Relaxed point defects in HfLi2N2 (P-3m1)

Each is one defect in a periodic cell, named by the atoms that it adds and removes. Nearby atoms may have rearranged, and its site needn't be the most stable one. Unless it was free, the lattice is the bulk crystal's, which may come from another functional.

One N vacancy (Hf18Li36N35, charge +3), loosely relaxed in r2SCAN:
89
Lattice="9.7324 0 0 4.8662 8.4285 0 0 0 10.8429" pbc="T T T"
Hf 4.868 2.788 0.064
Hf 6.51 5.632 0.071
Hf 12.959 5.632 0.064
N 3.227 1.897 1.178
N 6.514 1.896 1.177
N 4.869 4.683 1.176
N 8.1 4.654 1.172
N 11.37 4.657 1.177
N 6.458 7.498 1.171
N 9.735 7.493 1.178
N 13.01 7.502 1.175
Li 4.868 0.917 2.111
Li 3.233 3.74 2.112
Li 6.499 3.737 2.112
Li 4.864 6.568 2.111
Li 8.134 6.57 2.116
Li 11.338 6.567 2.111
Li 1.898 0.781 2.198
Li 7.841 0.78 2.195
Li 9.737 4.058 2.197
Li 3.283 1.931 3.396
Li 6.457 1.929 3.396
Li 4.869 4.683 3.373
Li 8.045 4.683 3.396
Li 11.425 4.686 3.396
Li 6.455 7.432 3.397
Li 13.011 7.434 3.397
Li 9.737 7.494 3.358
Li 9.736 1.871 3.494
N 1.622 0.936 4.201
N 4.867 0.943 4.22
N 8.112 0.936 4.2
N 6.479 3.75 4.245
N 9.733 3.742 4.198
N 3.255 3.75 4.245
N 4.867 6.544 4.245
N 8.104 6.551 4.218
N 11.363 6.55 4.22
Hf 6.49 0 5.402
Hf 1.633 2.812 5.444
Hf 4.868 2.817 5.441
Hf 8.102 2.813 5.444
Hf 3.254 5.615 5.442
Hf 6.482 5.614 5.442
Hf 9.735 5.619 5.401
Hf 4.867 8.417 5.445
Hf 8.111 8.427 5.402
N 3.241 1.869 6.619
N 6.497 1.868 6.619
N 9.735 1.873 6.613
N 4.869 4.682 6.644
N 8.12 4.68 6.618
N 11.351 4.681 6.618
N 6.493 7.499 6.619
N 9.736 7.491 6.596
N 12.98 7.499 6.619
Li 4.868 0.905 7.449
Li 8.137 6.569 7.449
Li 11.331 6.57 7.449
Li 1.61 0.941 7.482
Li 8.122 0.942 7.483
Li 3.236 3.739 7.482
Li 6.498 3.741 7.484
Li 9.733 3.731 7.48
Li 4.869 6.564 7.484
Li 3.299 1.845 8.694
Li 6.436 1.849 8.696
Li 4.863 4.681 8.736
Li 8.109 4.743 8.698
Li 11.36 4.741 8.695
Li 6.541 7.456 8.697
Li 9.735 7.489 8.725
Li 12.93 7.457 8.695
Li 9.734 1.874 8.765
N 3.238 3.743 9.627
N 6.497 3.744 9.629
N 4.87 6.562 9.63
N 4.866 0.933 9.655
N 1.589 0.956 9.693
N 8.141 0.954 9.69
N 9.734 3.703 9.696
N 8.116 6.557 9.653
N 11.353 6.555 9.655
Hf 1.762 2.887 10.691
Hf 7.974 2.886 10.693
Hf 4.867 8.269 10.691
Hf 9.734 5.633 10.809
Hf 8.125 8.42 10.807
Hf 11.345 8.421 10.807

One N vacancy (Hf18Li36N35, charge +1), relaxed in r2SCAN:
89
Lattice="9.7324 0 0 4.8662 8.4285 0 0 0 10.8429" pbc="T T T"
Hf 3.257 0.001 0.002
Hf 6.491 0 0.009
Hf 4.872 2.801 0.025
Hf 9.74 5.63 0.001
Hf 12.973 5.63 0.03
Hf 6.505 5.632 0.055
N 3.244 1.871 1.191
N 6.495 1.871 1.193
N 4.871 4.685 1.192
N 8.102 4.675 1.176
N 11.357 4.68 1.186
N 6.478 7.489 1.178
N 9.734 7.491 1.193
N 12.982 7.495 1.19
Li 1.681 0.915 2.1
Li 4.867 0.936 2.095
Li 8.058 0.907 2.095
Li 3.23 3.734 2.093
Li 6.499 3.727 2.096
Li 9.741 3.804 2.099
Li 4.859 6.574 2.098
Li 8.124 6.564 2.107
Li 11.353 6.556 2.097
Li 4.869 4.683 3.346
Li 3.252 1.883 3.357
Li 6.49 1.878 3.357
Li 9.733 1.871 3.409
Li 8.101 4.677 3.358
Li 11.368 4.68 3.356
Li 6.479 7.486 3.359
Li 9.741 7.496 3.353
Li 12.984 7.49 3.357
N 1.623 0.936 4.226
N 4.867 0.939 4.229
N 8.112 0.936 4.228
N 3.246 3.746 4.234
N 6.487 3.745 4.234
N 9.732 3.743 4.225
N 4.866 6.553 4.234
N 8.108 6.553 4.225
N 11.358 6.552 4.228
Hf 3.245 -0.001 5.416
Hf 6.49 0.001 5.418
Hf 1.627 2.81 5.428
Hf 4.869 2.81 5.427
Hf 8.11 2.809 5.429
Hf 3.247 5.619 5.425
Hf 6.489 5.618 5.429
Hf 9.735 5.617 5.415
Hf 4.867 8.426 5.431
N 3.245 1.871 6.622
N 6.491 1.87 6.621
N 9.736 1.875 6.619
N 4.87 4.683 6.629
N 8.115 4.684 6.622
N 11.356 4.683 6.621
N 6.492 7.495 6.622
N 9.735 7.492 6.611
N 12.978 7.495 6.62
Li 1.615 0.94 7.492
Li 4.867 0.919 7.479
Li 8.12 0.94 7.492
Li 3.242 3.743 7.489
Li 6.494 3.737 7.493
Li 9.733 3.734 7.49
Li 4.863 6.561 7.492
Li 8.127 6.564 7.479
Li 11.342 6.564 7.478
Li 6.461 1.847 8.733
Li 3.278 1.851 8.729
Li 8.111 4.723 8.731
Li 11.354 4.722 8.727
Li 6.524 7.471 8.732
Li 12.943 7.479 8.733
Li 9.733 1.871 8.765
Li 4.873 4.685 8.759
Li 9.736 7.491 8.76
N 6.493 3.725 9.648
N 4.854 6.567 9.647
N 1.6 0.948 9.672
N 4.865 0.933 9.651
N 8.127 0.944 9.666
N 3.236 3.737 9.652
N 9.734 3.717 9.673
N 8.111 6.554 9.652
N 11.353 6.553 9.65
Hf 1.703 2.856 10.744
Hf 8.042 2.859 10.748
Hf 4.874 8.343 10.748

One N vacancy (Hf18Li36N35, charge -1), loosely relaxed in r2SCAN:
89
Lattice="9.7324 0 0 4.8662 8.4285 0 0 0 10.8429" pbc="T T T"
Hf 4.868 2.807 0.02
Hf 3.245 5.615 0.002
Hf 6.497 5.608 0.032
Hf 11.355 8.424 0.001
N 3.243 1.86 1.211
N 6.497 1.86 1.21
N 4.87 4.66 1.217
N 8.101 4.661 1.214
N 11.354 4.658 1.212
N 6.483 7.464 1.204
N 9.736 7.482 1.201
N 12.99 7.477 1.208
Li 1.708 0.886 2.105
Li 4.864 0.93 2.074
Li 8.041 0.895 2.095
Li 3.236 3.744 2.071
Li 6.499 3.73 2.072
Li 9.734 3.812 2.084
Li 11.351 6.547 2.069
Li 4.86 6.557 2.07
Li 8.127 6.556 2.081
Li 3.256 1.89 3.346
Li 6.485 1.883 3.347
Li 4.87 4.674 3.337
Li 8.096 4.672 3.344
Li 11.369 4.673 3.341
Li 6.48 7.471 3.346
Li 9.742 7.494 3.331
Li 12.985 7.477 3.343
Li 9.736 1.871 3.399
N 1.621 0.937 4.225
N 4.868 0.942 4.231
N 8.113 0.94 4.226
N 3.247 3.748 4.237
N 6.486 3.748 4.238
N 9.729 3.747 4.23
N 4.867 6.557 4.23
N 8.111 6.558 4.223
N 11.357 6.557 4.224
Hf 3.243 0 5.409
Hf 6.495 0.001 5.415
Hf 1.624 2.808 5.433
Hf 4.869 2.813 5.432
Hf 8.114 2.809 5.434
Hf 3.244 5.619 5.423
Hf 6.489 5.618 5.427
Hf 9.731 5.616 5.411
Hf 4.867 8.424 5.431
N 3.245 1.871 6.622
N 6.491 1.869 6.616
N 9.736 1.875 6.626
N 4.872 4.685 6.613
N 8.115 4.687 6.612
N 11.358 4.687 6.61
N 6.497 7.497 6.617
N 9.734 7.493 6.61
N 12.976 7.497 6.615
Li 1.617 0.943 7.513
Li 4.865 0.924 7.499
Li 8.122 0.947 7.517
Li 6.494 3.75 7.502
Li 3.242 3.756 7.503
Li 9.731 3.754 7.509
Li 4.862 6.567 7.499
Li 8.125 6.565 7.497
Li 11.343 6.562 7.497
Li 3.275 1.864 8.757
Li 6.465 1.862 8.755
Li 9.737 1.89 8.826
Li 4.873 4.689 8.765
Li 8.108 4.711 8.759
Li 11.355 4.708 8.754
Li 6.516 7.47 8.763
Li 9.736 7.489 8.778
Li 12.948 7.483 8.757
N 8.092 0.943 9.65
N 4.87 0.951 9.627
N 3.239 3.772 9.61
N 6.493 3.752 9.596
N 9.733 3.799 9.613
N 4.845 6.585 9.605
N 8.107 6.569 9.642
N 11.358 6.569 9.625
N 1.636 0.945 9.663
Hf 1.681 2.834 10.802
Hf 8.067 2.838 10.787
Hf 9.735 5.596 10.816
Hf 4.879 8.363 10.781
Hf 8.116 8.419 10.84

One Li vacancy (Hf18Li35N36, charge -1), relaxed in r2SCAN:
89
Lattice="9.7324 0 0 4.8662 8.4285 0 0 0 10.8429" pbc="T T T"
Hf 3.227 0.005 0.029
Hf 6.502 0.007 0.028
Hf 9.729 5.6 0.031
N 9.732 1.872 1.078
N 3.235 1.881 1.194
N 6.497 1.881 1.194
N 4.866 4.683 1.189
N 8.108 4.671 1.194
N 11.357 4.672 1.194
N 6.478 7.496 1.194
N 9.733 7.492 1.209
N 12.988 7.497 1.195
Li 4.865 0.934 2.079
Li 3.235 3.741 2.079
Li 6.494 3.741 2.079
Li 4.865 6.563 2.078
Li 8.106 6.554 2.078
Li 11.353 6.556 2.079
Li 1.419 1.049 2.212
Li 8.308 1.046 2.212
Li 9.729 3.507 2.217
Li 3.255 1.838 3.326
Li 6.477 1.839 3.326
Li 4.866 4.683 3.334
Li 8.135 4.71 3.327
Li 11.329 4.71 3.326
Li 6.524 7.498 3.328
Li 12.941 7.496 3.327
Li 9.73 7.49 3.355
N 4.864 0.931 4.222
N 3.233 3.739 4.203
N 6.493 3.739 4.203
N 4.863 6.563 4.202
N 8.109 6.555 4.223
N 11.349 6.556 4.222
N 1.669 0.905 4.255
N 8.057 0.904 4.255
N 9.729 3.803 4.256
Hf 9.731 0.029 5.334
Hf 8.134 2.794 5.334
Hf 11.329 2.794 5.335
Hf 3.244 -0.001 5.438
Hf 4.867 2.8 5.418
Hf 6.496 5.623 5.419
Hf 9.731 5.619 5.439
Hf 12.968 5.624 5.418
Hf 11.351 8.427 5.436
N 3.25 1.875 6.609
N 6.48 1.876 6.611
N 9.732 1.872 6.574
N 4.866 4.682 6.596
N 8.104 4.688 6.61
N 11.359 4.687 6.61
N 6.49 7.483 6.61
N 9.731 7.491 6.646
N 12.975 7.483 6.611
Li 1.608 0.942 7.466
Li 4.866 0.937 7.507
Li 8.119 0.941 7.464
Li 3.221 3.733 7.474
Li 6.507 3.732 7.473
Li 9.73 3.73 7.466
Li 4.864 6.578 7.473
Li 8.107 6.554 7.506
Li 11.355 6.556 7.506
Li 9.731 1.873 8.747
Li 4.865 4.681 8.734
Li 3.243 1.863 8.755
Li 6.488 1.864 8.754
Li 8.118 4.686 8.755
Li 11.345 4.687 8.755
Li 6.496 7.495 8.754
Li 9.731 7.49 8.789
Li 12.969 7.496 8.753
N 1.63 0.929 9.629
N 8.098 0.929 9.63
N 3.248 3.748 9.634
N 6.479 3.748 9.634
N 9.73 3.756 9.63
N 4.864 6.546 9.633
N 4.864 0.937 9.661
N 8.106 6.553 9.662
N 11.354 6.554 9.662
Hf 9.73 0.004 10.83
Hf 4.865 2.809 10.832
Hf 8.113 2.805 10.831
Hf 11.35 2.806 10.831
Hf 3.244 5.618 10.831
Hf 6.483 5.616 10.831

One Hf vacancy (Hf17Li36N36, charge -4), relaxed in r2SCAN:
89
Lattice="9.7324 0 0 4.8662 8.4285 0 0 0 10.8429" pbc="T T T"
Hf 9.735 5.619 0.028
N 3.237 1.867 1.206
N 6.503 1.869 1.205
N 4.871 4.694 1.206
N 8.137 4.695 1.204
N 11.336 4.693 1.203
N 9.735 7.467 1.203
N 9.738 2.06 1.257
N 6.653 7.399 1.258
N 12.82 7.399 1.26
Li 1.407 0.81 1.846
Li 8.358 0.794 1.809
Li 4.868 6.836 1.813
Li 4.87 0.919 2.028
Li 3.234 3.754 2.028
Li 6.499 3.751 2.029
Li 9.737 3.806 2.036
Li 8.167 6.526 2.036
Li 11.306 6.525 2.035
Li 3.156 1.819 3.244
Li 6.596 1.812 3.238
Li 4.869 4.802 3.239
Li 9.73 1.926 3.291
Li 8.124 4.688 3.327
Li 11.348 4.69 3.328
Li 6.536 7.46 3.292
Li 9.738 7.478 3.328
Li 12.934 7.466 3.292
N 1.617 0.932 4.238
N 4.869 0.919 4.204
N 8.118 0.93 4.243
N 3.233 3.752 4.204
N 6.503 3.751 4.205
N 4.868 6.562 4.243
N 9.734 3.761 4.259
N 8.126 6.545 4.26
N 11.344 6.546 4.26
Hf 4.871 2.809 5.341
Hf 0.003 -0.001 5.417
Hf 3.241 0 5.417
Hf 1.623 2.802 5.415
Hf 8.116 2.801 5.417
Hf 3.25 5.623 5.418
Hf 6.487 5.624 5.417
Hf 11.363 8.427 5.418
Hf 9.734 5.616 5.494
N 3.261 1.881 6.575
N 6.478 1.881 6.575
N 9.737 1.865 6.59
N 4.87 4.665 6.575
N 8.101 4.674 6.63
N 11.371 4.674 6.63
N 6.486 7.495 6.592
N 9.735 7.507 6.631
N 12.986 7.495 6.596
Li 4.866 0.949 7.507
Li 1.668 0.965 7.543
Li 8.068 0.967 7.543
Li 3.257 3.736 7.507
Li 6.479 3.739 7.508
Li 4.871 6.498 7.542
Li 9.735 3.623 7.597
Li 8.012 6.612 7.594
Li 11.448 6.608 7.59
Li 3.298 1.901 8.8
Li 6.437 1.901 8.798
Li 4.867 4.62 8.798
Li 8.104 4.675 8.806
Li 11.37 4.673 8.806
Li 9.733 7.508 8.807
Li 9.735 1.584 9.026
Li 6.254 7.628 9.012
Li 13.198 7.616 8.989
N 1.784 1.027 9.575
N 4.869 0.959 9.631
N 7.95 1.026 9.576
N 3.268 3.733 9.631
N 6.466 3.73 9.63
N 9.733 3.732 9.628
N 4.868 6.368 9.576
N 8.1 6.558 9.629
N 11.366 6.559 9.628
Hf 3.176 -0.001 10.841
Hf 6.561 -0.001 10.836
Hf 1.59 2.749 10.84
Hf 4.867 2.808 10.807
Hf 8.145 2.752 10.838
Hf 3.281 5.678 10.837
Hf 6.457 5.675 10.838

One interstitial Hf atom (Hf19Li36N36, charge +4), relaxed in r2SCAN:
91
Lattice="9.7324 0 0 4.8662 8.4285 0 0 0 10.8429" pbc="T T T"
Hf 4.867 2.811 0.004
N 3.293 1.9 1.143
N 6.442 1.899 1.141
N 4.865 4.63 1.14
N 8.107 4.681 1.164
N 11.357 4.683 1.162
N 9.734 7.493 1.162
N 9.734 1.768 1.332
N 6.395 7.542 1.331
N 13.064 7.545 1.336
Li 1.928 1.108 2.039
Li 7.815 1.135 2.045
Li 9.733 3.831 2.02
Li 4.863 6.199 2.047
Li 8.187 6.516 2.022
Li 11.285 6.515 2.019
Li 4.863 0.93 2.062
Li 3.236 3.747 2.062
Li 6.494 3.748 2.065
Hf 14.594 8.426 2.704
Li 8.105 4.68 3.349
Li 3.315 1.914 3.395
Li 6.411 1.91 3.395
Li 9.747 2.225 3.373
Li 4.864 4.594 3.395
Li 11.363 4.682 3.352
Li 6.791 7.312 3.372
Li 12.668 7.32 3.378
Li 9.737 7.499 3.353
N 1.537 0.883 4.08
N 8.206 0.887 4.084
N 4.865 6.66 4.083
N 4.865 0.936 4.253
N 3.243 3.745 4.253
N 6.492 3.747 4.25
N 9.735 3.799 4.274
N 8.158 6.53 4.273
N 11.304 6.528 4.273
Hf 8.1 2.838 5.448
Hf 9.731 5.618 5.409
Hf 8.137 8.421 5.449
Hf 4.865 2.808 5.461
Hf 11.364 2.841 5.454
Hf 6.508 5.592 5.453
Hf 12.955 5.593 5.455
Hf 11.317 8.421 5.459
Hf 9.73 0 5.621
N 3.231 1.866 6.605
N 6.505 1.864 6.606
N 9.736 1.87 6.618
N 4.868 4.702 6.606
N 8.085 4.668 6.615
N 11.383 4.671 6.617
N 6.489 7.497 6.617
N 9.737 7.523 6.617
N 12.982 7.495 6.618
Li 4.863 0.934 7.519
Li 1.656 0.956 7.532
Li 8.075 0.956 7.535
Li 3.242 3.746 7.519
Li 6.491 3.745 7.518
Li 9.73 3.764 7.505
Li 4.867 6.516 7.536
Li 8.125 6.549 7.503
Li 11.339 6.547 7.505
Li 6.474 1.881 8.75
Li 9.734 1.915 8.717
Li 4.869 4.667 8.749
Li 8.108 4.687 8.734
Li 11.358 4.684 8.735
Li 6.526 7.472 8.719
Li 9.736 7.494 8.736
Li 12.942 7.472 8.722
Li 3.26 1.882 8.75
N 1.617 0.934 9.636
N 4.862 0.905 9.637
N 8.112 0.933 9.637
N 9.732 3.727 9.648
N 3.216 3.76 9.637
N 6.516 3.762 9.637
N 4.864 6.559 9.636
N 8.095 6.564 9.649
N 11.368 6.562 9.65
Hf 0.005 0.002 10.633
Hf 3.282 0.006 10.799
Hf 6.461 0.01 10.808
Hf 1.646 2.837 10.801
Hf 8.09 2.839 10.799
Hf 3.236 5.59 10.805
Hf 6.5 5.591 10.808
Hf 9.736 5.621 10.796

Li in place of one Hf atom (Hf17Li37N36, charge -3), relaxed in r2SCAN:
90
Lattice="9.7324 0 0 4.8662 8.4285 0 0 0 10.8429" pbc="T T T"
Li 0.006 0 0.001
Hf 9.734 5.618 0.036
Hf 8.042 8.426 0.001
N 3.236 1.865 1.21
N 6.503 1.866 1.21
N 9.736 1.993 1.241
N 4.87 4.694 1.211
N 8.134 4.691 1.203
N 11.339 4.689 1.203
N 6.596 7.43 1.241
N 12.876 7.431 1.242
N 9.735 7.47 1.203
Li 1.509 0.868 1.969
Li 4.869 0.917 2.028
Li 8.235 0.861 1.958
Li 3.233 3.753 2.028
Li 6.503 3.75 2.028
Li 9.736 3.776 2.043
Li 8.142 6.538 2.043
Li 11.33 6.538 2.041
Li 4.867 6.699 1.957
Li 3.205 1.847 3.281
Li 6.539 1.844 3.279
Li 9.734 1.909 3.306
Li 4.87 4.736 3.278
Li 8.121 4.684 3.322
Li 11.351 4.686 3.323
Li 6.523 7.47 3.305
Li 9.737 7.482 3.323
Li 12.947 7.471 3.307
N 1.62 0.933 4.233
N 4.868 0.925 4.216
N 8.116 0.932 4.235
N 3.237 3.748 4.217
N 6.498 3.748 4.216
N 4.867 6.557 4.235
N 9.734 3.754 4.25
N 8.121 6.547 4.25
N 11.347 6.547 4.251
Hf 1.624 2.805 5.419
Hf 4.87 2.809 5.379
Hf 8.114 2.805 5.42
Hf 3.247 5.618 5.42
Hf 6.49 5.62 5.42
Hf 4.869 8.426 5.421
Hf 8.11 8.426 5.418
Hf 11.359 8.426 5.42
Hf 9.734 5.614 5.462
N 3.257 1.877 6.589
N 6.482 1.877 6.589
N 9.736 1.867 6.605
N 4.87 4.669 6.589
N 8.106 4.677 6.624
N 11.366 4.677 6.624
N 6.488 7.492 6.605
N 9.736 7.499 6.623
N 12.983 7.492 6.607
Li 4.866 0.941 7.517
Li 1.658 0.954 7.533
Li 8.078 0.956 7.534
Li 3.251 3.738 7.517
Li 6.484 3.74 7.518
Li 4.869 6.512 7.534
Li 9.733 3.687 7.563
Li 8.064 6.581 7.56
Li 11.4 6.579 7.56
Li 3.274 1.886 8.799
Li 6.46 1.887 8.797
Li 4.867 4.645 8.797
Li 8.102 4.674 8.812
Li 11.369 4.672 8.812
Li 9.733 7.505 8.811
Li 9.736 1.724 8.882
Li 6.367 7.562 8.88
Li 13.099 7.558 8.871
N 1.727 0.992 9.597
N 4.869 0.953 9.637
N 8.007 0.994 9.597
N 3.264 3.734 9.637
N 6.47 3.732 9.637
N 9.732 3.73 9.629
N 4.868 6.429 9.597
N 8.099 6.558 9.629
N 11.366 6.559 9.631
Hf 1.59 2.746 10.842
Hf 8.146 2.747 10.841
Hf 4.868 2.806 10.806
Hf 3.282 5.677 10.839
Hf 6.457 5.674 10.841
Hf 11.428 8.427 10.84

Hf in place of one Li atom (Hf19Li35N36, charge +3), loosely relaxed in r2SCAN:
90
Lattice="9.7324 0 0 4.8662 8.4285 0 0 0 10.8429" pbc="T T T"
Hf 4.868 2.808 0.013
Hf 6.495 5.625 0.014
Hf 12.974 5.623 0.012
N 3.265 1.877 1.172
N 6.472 1.876 1.171
N 9.733 1.876 1.244
N 4.868 4.684 1.185
N 8.101 4.7 1.174
N 11.368 4.701 1.172
N 6.497 7.477 1.175
N 9.735 7.495 1.151
N 12.97 7.479 1.172
Li 1.874 0.796 1.967
Li 7.867 0.799 1.961
Li 4.866 0.928 2.041
Li 9.735 4.031 1.964
Li 8.126 6.566 2.04
Li 11.345 6.562 2.041
Li 6.48 3.749 2.055
Li 3.25 3.75 2.055
Li 4.863 6.546 2.054
Li 3.271 1.92 3.343
Li 6.467 1.914 3.343
Hf 9.732 1.872 3.277
Li 4.867 4.681 3.327
Li 8.057 4.681 3.334
Li 11.408 4.682 3.341
Li 6.459 7.447 3.335
Li 9.74 7.498 3.297
Li 13.002 7.455 3.341
N 8.143 0.958 4.146
N 4.866 0.936 4.239
N 1.594 0.966 4.151
N 9.741 3.707 4.155
N 8.121 6.561 4.243
N 11.35 6.556 4.24
N 3.247 3.749 4.266
N 6.488 3.75 4.267
N 4.868 6.553 4.266
Hf 4.867 2.829 5.415
Hf 3.262 5.611 5.412
Hf 6.469 5.61 5.411
Hf 9.731 5.654 5.409
Hf 8.137 8.411 5.408
Hf 11.324 8.411 5.421
Hf 8.041 2.849 5.604
Hf 1.691 2.85 5.6
Hf 4.865 8.346 5.607
N 3.241 1.87 6.621
N 6.501 1.867 6.622
N 9.736 1.874 6.634
N 4.87 4.686 6.633
N 8.123 4.679 6.621
N 11.349 4.682 6.621
N 6.492 7.508 6.622
N 9.738 7.498 6.574
N 12.977 7.508 6.622
Li 4.865 0.943 7.512
Li 8.106 6.554 7.511
Li 11.361 6.553 7.512
Li 1.651 0.924 7.562
Li 8.084 0.924 7.566
Li 3.299 3.782 7.561
Li 6.434 3.782 7.565
Li 9.734 3.776 7.561
Li 4.867 6.49 7.566
Li 9.735 7.493 8.719
Li 3.257 1.889 8.762
Li 6.479 1.887 8.764
Li 9.735 1.875 8.774
Li 4.868 4.684 8.819
Li 8.098 4.687 8.762
Li 11.371 4.687 8.761
Li 6.484 7.481 8.764
Li 12.985 7.481 8.765
N 1.615 0.943 9.648
N 4.865 0.933 9.61
N 8.118 0.942 9.648
N 3.235 3.743 9.645
N 6.496 3.741 9.645
N 9.733 3.737 9.648
N 4.866 6.567 9.646
N 8.114 6.558 9.609
N 11.351 6.558 9.61
Hf 1.657 2.83 10.801
Hf 8.08 2.831 10.801
Hf 9.735 5.646 10.77
Hf 4.868 8.393 10.805
Hf 8.134 8.419 10.769
Hf 11.335 8.419 10.771
